Relaxed structures: Im-3m Na(110) on P63/mcm Zr5Si3(10-11)

12 cells of Na(110) on 2 of Zr5Si3(10-11), with [001] along [1-210]; the film is strained by −0.1% and −4.6% in the plane and +2.7% along its normal. The learned potential PET-MAD placed the film on the substrate, for up to three pairs of terminations. DFT then relaxed up to 6 Å on each side of the interface, with the rest of the substrate held and the rest of the film rigid, and the same atoms of each slab alone.

The interface (Na48Si36Zr60), relaxed in r2SCAN+rVV10:
144
Lattice="7.9853 0 0 0 17.7367 0 0 0 38.4" pbc="T T F"
Zr 3.067 3.704 7.565
Zr 7.059 12.572 7.565
Si 5.546 4.606 8.038
Zr 4.004 6.945 8
Si 1.554 13.474 8.038
Zr 0.012 15.813 8
Zr 2.026 0.715 8.534
Si 7.244 0.69 8.477
Si 3.252 9.559 8.477
Zr 6.019 9.583 8.534
Zr 0.015 3.387 8.559
Zr 4.008 12.256 8.559
Si 1.599 5.654 8.867
Si 5.592 14.523 8.867
Zr 5.015 2.053 9.484
Zr 6.981 6.488 9.517
Zr 1.023 10.921 9.484
Zr 2.988 15.356 9.517
Si 2.423 2.839 10.095
Si 6.415 11.707 10.095
Zr 3.988 5.205 10.242
Zr 7.981 14.074 10.242
Zr 2.008 7.832 10.502
Si 4.851 7.862 10.513
Si 0.859 16.73 10.513
Zr 6.001 16.701 10.502
Zr 0.012 1.683 10.935
Si 6.433 4.021 10.944
Zr 4.004 10.552 10.935
Si 2.44 12.89 10.944
Zr 2.973 0.325 11.639
Zr 1.002 4.742 11.62
Zr 6.966 9.193 11.639
Zr 4.995 13.61 11.62
Si 5.548 1.056 12.219
Si 1.556 9.924 12.219
Zr 4 3.426 12.36
Zr 0.007 12.294 12.36
Si 3.106 6.097 12.719
Zr 5.969 6.082 12.707
Zr 1.977 14.95 12.707
Si 7.099 14.965 12.719
Zr 3.993 8.749 13.071
Zr 0 17.617 13.071
Si 1.554 2.247 13.19
Si 5.546 11.115 13.19
Zr 6.972 2.976 13.775
Zr 1.014 7.452 13.809
Zr 2.979 11.844 13.775
Zr 5.006 16.32 13.809
Si 6.432 8.181 14.394
Si 2.439 17.049 14.394
Zr 3.993 1.678 14.514
Zr 0 10.546 14.514
Zr 2.032 4.349 14.882
Si 4.898 4.337 14.865
Si 0.894 13.203 14.88
Zr 6.018 13.212 14.891
Zr 3.985 7.002 15.215
Zr 7.972 15.868 15.226
Si 2.441 9.383 15.349
Si 6.435 0.513 15.353
Zr 1.014 1.24 15.938
Zr 5.004 10.107 15.928
Zr 6.986 5.691 15.976
Zr 2.972 14.564 15.989
Si 1.558 6.429 16.631
Si 5.529 15.298 16.621
Zr -0.001 8.766 16.653
Zr 3.987 17.643 16.658
Si 3.121 2.586 17.054
Zr 5.987 2.595 17.076
Si 7.099 11.445 17.063
Zr 1.975 11.456 17.079
Zr 4.018 5.231 17.359
Zr 7.964 14.1 17.397
Si 5.548 7.641 17.457
Si 1.541 16.524 17.472
Zr 1.016 3.959 18.053
Zr 2.954 8.39 18.099
Zr 4.986 12.811 18.077
Zr 6.938 17.241 18.12
Si 6.403 4.699 18.796
Si 2.388 13.576 18.761
Zr 7.962 7.012 18.999
Zr 3.954 15.916 18.972
Zr 1.995 0.892 19.077
Zr 5.935 9.745 19.053
Si 4.753 0.911 19.15
Si 0.721 9.728 19.156
Si 2.449 5.916 19.52
Zr 3.891 3.517 19.598
Zr 7.846 12.316 19.632
Si 6.383 14.705 19.646
Zr 5.02 6.708 19.968
Zr 0.994 15.537 19.96
Na 7.176 2.14 20.413
Na 2.967 11.092 20.413
Na 2.621 8.117 21.64
Na 5.962 16.943 21.564
Na 1.483 4.428 21.809
Na 3.6 14.184 21.779
Na 7.456 8.686 21.918
Na 5.612 11.358 22.123
Na 3.858 1.566 22.162
Na 6.101 4.741 22.222
Na 1.225 17.686 22.443
Na 7.534 14.038 22.587
Na 5.397 8.028 24.592
Na 3.604 5.025 24.695
Na 3.371 10.95 24.784
Na 5.804 2.166 24.958
Na 7.646 10.996 25.002
Na 3.701 16.919 24.974
Na 1.558 2.21 25.088
Na 1.565 7.984 25.133
Na 1.721 14.041 25.075
Na 7.62 5.253 25.203
Na 5.438 13.792 25.237
Na 7.451 16.791 25.201
Na 3.581 2.124 28.092
Na 7.573 2.124 28.092
Na 1.585 5.08 28.092
Na 5.577 5.08 28.092
Na 3.581 8.036 28.092
Na 7.573 8.036 28.092
Na 1.585 10.992 28.092
Na 5.577 10.992 28.092
Na 3.581 13.949 28.092
Na 7.573 13.949 28.092
Na 1.585 16.905 28.092
Na 5.577 16.905 28.092
Na 1.587 2.131 31.053
Na 5.58 2.131 31.053
Na 3.584 5.087 31.053
Na 7.576 5.087 31.053
Na 1.587 8.043 31.053
Na 5.58 8.043 31.053
Na 3.584 10.999 31.053
Na 7.576 10.999 31.053
Na 1.587 13.955 31.053
Na 5.58 13.955 31.053
Na 3.584 16.911 31.053
Na 7.576 16.911 31.053

The strained slab of Im-3m Na(110) alone (Na48), relaxed in r2SCAN+rVV10:
48
Lattice="7.9853 0 0 0 17.7367 0 0 0 22.4" pbc="T T F"
Na 1.606 11.101 6.648
Na 3.598 14.053 6.646
Na 1.606 17.004 6.638
Na 5.595 17.008 6.641
Na 3.6 2.228 6.667
Na 7.595 2.222 6.654
Na 1.598 5.188 6.654
Na 5.602 5.186 6.657
Na 3.601 8.138 6.66
Na 7.588 8.151 6.66
Na 5.589 11.1 6.665
Na 7.59 14.049 6.661
Na 1.602 2.21 9.687
Na 5.604 2.21 9.687
Na 3.6 5.161 9.68
Na 7.595 5.166 9.684
Na 1.602 8.121 9.688
Na 5.598 8.12 9.689
Na 3.601 11.074 9.68
Na 7.596 11.084 9.685
Na 1.608 14.036 9.682
Na 5.59 14.036 9.685
Na 3.599 16.994 9.676
Na 7.596 16.988 9.676
Na 3.601 2.129 12.713
Na 7.593 2.129 12.713
Na 1.604 5.085 12.713
Na 5.597 5.085 12.713
Na 3.601 8.041 12.713
Na 7.593 8.041 12.713
Na 1.604 10.998 12.713
Na 5.597 10.998 12.713
Na 3.601 13.954 12.713
Na 7.593 13.954 12.713
Na 1.604 16.91 12.713
Na 5.597 16.91 12.713
Na 1.607 2.136 15.675
Na 5.6 2.136 15.675
Na 3.603 5.092 15.675
Na 7.596 5.092 15.675
Na 1.607 8.048 15.675
Na 5.6 8.048 15.675
Na 3.603 11.004 15.675
Na 7.596 11.004 15.675
Na 1.607 13.96 15.675
Na 5.6 13.96 15.675
Na 3.603 16.916 15.675
Na 7.596 16.916 15.675

The interface (Na48Si36Zr60), relaxed in r2SCAN+rVV10:
144
Lattice="7.9853 0 0 0 17.7367 0 0 0 36" pbc="T T F"
Zr 3.072 3.717 6.508
Zr 7.064 12.585 6.508
Zr 0.985 8.206 6.595
Zr 4.978 17.074 6.595
Zr 4.039 6.935 6.926
Zr 0.047 15.803 6.926
Si 5.548 4.573 6.989
Si 1.556 13.442 6.989
Si 7.19 0.66 7.401
Si 3.197 9.528 7.401
Zr 2.066 0.679 7.493
Zr 0.027 3.428 7.533
Zr 6.059 9.547 7.493
Zr 4.02 12.296 7.533
Si 1.592 5.746 7.755
Si 5.585 14.614 7.755
Zr 5.016 2.041 8.438
Zr 1.023 10.909 8.438
Zr 6.983 6.486 8.471
Zr 2.991 15.355 8.471
Si 2.429 2.821 9.043
Si 6.422 11.689 9.043
Zr 3.973 5.195 9.184
Zr 7.966 14.063 9.184
Zr 2.033 7.829 9.517
Si 4.86 7.859 9.468
Si 0.868 16.727 9.468
Zr 6.026 16.698 9.517
Zr 0.018 1.675 9.876
Si 6.437 4.013 9.919
Zr 4.01 10.543 9.876
Si 2.445 12.881 9.919
Zr 2.974 0.338 10.611
Zr 1.012 4.731 10.558
Zr 6.967 9.206 10.611
Zr 5.004 13.599 10.558
Si 5.555 1.067 11.191
Si 1.562 9.936 11.191
Zr 3.996 3.424 11.321
Zr 0.003 12.293 11.321
Si 3.107 6.082 11.673
Zr 5.958 6.082 11.673
Zr 1.966 14.951 11.673
Si 7.1 14.951 11.673
Zr 3.993 8.749 12.034
Zr 0 17.617 12.034
Si 1.554 2.247 12.153
Si 5.546 11.115 12.153
Zr 6.972 2.976 12.738
Zr 2.979 11.844 12.738
Zr 1.014 7.452 12.772
Zr 5.006 16.32 12.772
Si 6.417 8.162 13.381
Si 2.431 17.03 13.382
Zr 4 1.67 13.463
Zr 0.01 10.536 13.459
Zr 2.021 4.358 13.836
Zr 6.03 13.234 13.825
Si 4.876 4.318 13.876
Si 0.897 13.185 13.868
Zr 3.969 6.984 14.202
Zr 7.977 15.855 14.199
Si 6.437 0.506 14.317
Si 2.439 9.371 14.319
Zr 1.017 1.261 14.876
Zr 5.007 10.141 14.866
Zr 3.005 14.542 14.947
Zr 6.965 5.685 14.957
Si 1.535 6.428 15.574
Zr 7.981 8.785 15.629
Si 5.562 15.29 15.588
Zr 4.009 17.642 15.626
Si 7.128 11.528 15.944
Si 3.109 2.64 15.965
Zr 5.946 2.562 16.048
Zr 1.971 11.416 16.055
Zr 4.019 5.275 16.42
Si 5.533 7.683 16.409
Zr 0.091 14.139 16.403
Si 1.579 16.54 16.405
Zr 0.97 3.929 17.018
Zr 4.991 12.805 16.98
Zr 6.957 17.261 17.045
Zr 2.92 8.393 17.059
Si 6.39 4.668 17.696
Si 2.452 13.482 17.711
Zr 2.004 0.975 17.943
Zr 7.918 6.98 17.875
Zr 5.97 9.904 17.878
Zr 3.952 15.81 17.892
Si 4.747 0.8 18.145
Si 0.719 9.708 18.159
Si 6.397 14.751 18.458
Zr 3.828 3.411 18.565
Si 2.33 5.832 18.569
Zr 7.836 12.313 18.588
Na 6.952 2.239 19.342
Na 4.985 6.938 19.451
Na 3.08 10.989 19.49
Na 1.154 15.477 19.535
Na 4.604 13.541 20.404
Na 1.846 8.125 20.52
Na 6.661 16.984 20.472
Na 7.818 5.153 20.567
Na 6.86 9.795 20.929
Na 3.649 17.695 20.851
Na 1.563 2.281 21.083
Na 3.34 5.097 21.427
Na 7.572 13.66 22.209
Na 1.488 10.87 23.448
Na 7.223 1.817 23.548
Na 1.323 16.798 23.476
Na 3.713 8.027 23.613
Na 3.132 13.924 23.575
Na 7.583 7.845 23.683
Na 5.427 11.222 23.719
Na 3.625 1.941 23.81
Na 5.676 4.921 23.751
Na 5.521 16.347 23.824
Na 1.401 4.83 24.001
Na 1.488 1.964 26.732
Na 5.48 1.964 26.732
Na 3.484 4.92 26.732
Na 7.477 4.92 26.732
Na 1.488 7.876 26.732
Na 5.48 7.876 26.732
Na 3.484 10.832 26.732
Na 7.477 10.832 26.732
Na 1.488 13.788 26.732
Na 5.48 13.788 26.732
Na 3.484 16.744 26.732
Na 7.477 16.744 26.732
Na 3.487 1.97 29.693
Na 7.479 1.97 29.693
Na 1.491 4.927 29.693
Na 5.483 4.927 29.693
Na 3.487 7.883 29.693
Na 7.479 7.883 29.693
Na 1.491 10.839 29.693
Na 5.483 10.839 29.693
Na 3.487 13.795 29.693
Na 7.479 13.795 29.693
Na 1.491 16.751 29.693
Na 5.483 16.751 29.693

The interface (Na48Si36Zr60), relaxed in r2SCAN+rVV10:
144
Lattice="7.9853 0 0 0 17.7367 0 0 0 38.4" pbc="T T F"
Zr 4.043 6.983 7.684
Zr 0.051 15.851 7.684
Si 5.727 4.512 7.93
Si 1.735 13.38 7.93
Si 7.271 0.726 8.098
Si 3.279 9.595 8.098
Zr 1.981 0.55 8.222
Zr 0.187 3.443 8.224
Zr 5.974 9.418 8.222
Zr 4.179 12.312 8.224
Si 1.539 5.79 8.551
Si 5.531 14.659 8.551
Zr 5.057 2.037 9.117
Zr 1.065 10.905 9.117
Zr 7.008 6.546 9.193
Zr 3.015 15.414 9.193
Si 2.449 2.712 9.767
Zr 3.91 5.16 9.779
Si 6.442 11.58 9.767
Zr 7.903 14.029 9.779
Si 4.841 7.822 10.201
Zr 2.013 7.88 10.162
Si 0.848 16.691 10.201
Zr 6.006 16.748 10.162
Si 6.435 4.05 10.48
Si 2.442 12.918 10.48
Zr 0 1.683 10.576
Zr 3.992 10.552 10.576
Zr 1.002 4.73 11.232
Zr 4.994 13.598 11.232
Zr 2.971 0.302 11.302
Zr 6.964 9.171 11.302
Si 5.548 1.067 11.863
Si 1.555 9.936 11.863
Zr 4.016 3.427 11.961
Zr 0.024 12.295 11.961
Si 3.111 6.094 12.328
Zr 5.966 6.066 12.339
Zr 1.973 14.935 12.339
Si 7.104 14.962 12.328
Zr 3.993 8.749 12.704
Zr 0 17.617 12.704
Si 1.554 2.247 12.823
Si 5.546 11.115 12.823
Zr 6.972 2.976 13.409
Zr 1.014 7.452 13.442
Zr 2.979 11.844 13.409
Zr 5.006 16.32 13.442
Si 6.432 8.181 14.028
Si 2.439 17.049 14.028
Zr 3.993 1.678 14.147
Zr 0 10.546 14.147
Zr 2.033 4.334 14.516
Si 4.888 4.348 14.464
Si 0.891 13.22 14.479
Zr 6.026 13.205 14.523
Zr 3.997 7.002 14.839
Zr 0.003 15.874 14.856
Si 6.422 0.479 14.982
Si 2.433 9.351 14.972
Zr 0.99 1.243 15.596
Zr 6.979 5.69 15.588
Zr 4.986 10.113 15.588
Zr 2.969 14.567 15.617
Si 1.547 6.43 16.213
Si 5.532 15.302 16.222
Zr 7.984 8.765 16.31
Zr 3.972 17.63 16.308
Zr 5.953 2.609 16.605
Zr 1.953 11.471 16.601
Si 3.122 2.553 16.716
Si 7.111 11.429 16.709
Zr 4.022 5.223 16.973
Zr 0.012 14.092 17.017
Si 5.56 7.642 17.084
Si 1.541 16.533 17.135
Zr 1.036 3.973 17.681
Zr 2.975 8.357 17.707
Zr 5.018 12.839 17.679
Zr 6.944 17.229 17.744
Si 6.424 4.659 18.364
Si 2.43 13.496 18.388
Zr 0.004 6.948 18.613
Zr 3.957 15.861 18.612
Zr 6.039 9.702 18.738
Zr 2.022 0.874 18.801
Si 4.821 0.898 18.798
Si 0.846 9.711 18.866
Zr 3.943 3.492 19.234
Si 2.504 5.917 19.184
Zr 7.908 12.295 19.272
Si 6.433 14.725 19.262
Zr 3.121 10.999 19.391
Zr 7.055 2.227 19.46
Zr 5.05 6.665 19.591
Zr 1.014 15.488 19.623
Na 4.01 13.691 21.118
Na 6.163 16.993 21.155
Na 2.781 8.157 21.305
Na 1.478 4.501 21.444
Na 7.465 8.198 21.708
Na 4.135 1.688 21.932
Na 6.123 4.572 21.932
Na 5.474 10.792 21.991
Na 0.597 1.299 22.235
Na 1.37 11.257 22.237
Na 7.353 14.043 22.252
Na 2.644 16.467 22.258
Na 3.687 4.736 24.628
Na 5.621 7.623 24.622
Na 1.918 13.701 24.848
Na 5.983 1.904 24.905
Na 1.685 7.733 24.864
Na 7.849 16.57 24.918
Na 7.881 4.785 25.006
Na 3.67 10.582 24.978
Na 7.658 10.632 25.125
Na 5.669 13.522 25.101
Na 4.122 16.665 25.134
Na 2.006 1.783 25.207
Na 3.836 1.839 28.042
Na 7.828 1.839 28.042
Na 1.839 4.795 28.042
Na 5.832 4.795 28.042
Na 3.836 7.751 28.042
Na 7.828 7.751 28.042
Na 1.839 10.707 28.042
Na 5.832 10.707 28.042
Na 3.836 13.663 28.042
Na 7.828 13.663 28.042
Na 1.839 16.619 28.042
Na 5.832 16.619 28.042
Na 1.842 1.845 31.003
Na 5.835 1.845 31.003
Na 3.839 4.801 31.003
Na 7.831 4.801 31.003
Na 1.842 7.757 31.003
Na 5.835 7.757 31.003
Na 3.839 10.713 31.003
Na 7.831 10.713 31.003
Na 1.842 13.67 31.003
Na 5.835 13.67 31.003
Na 3.839 16.626 31.003
Na 7.831 16.626 31.003
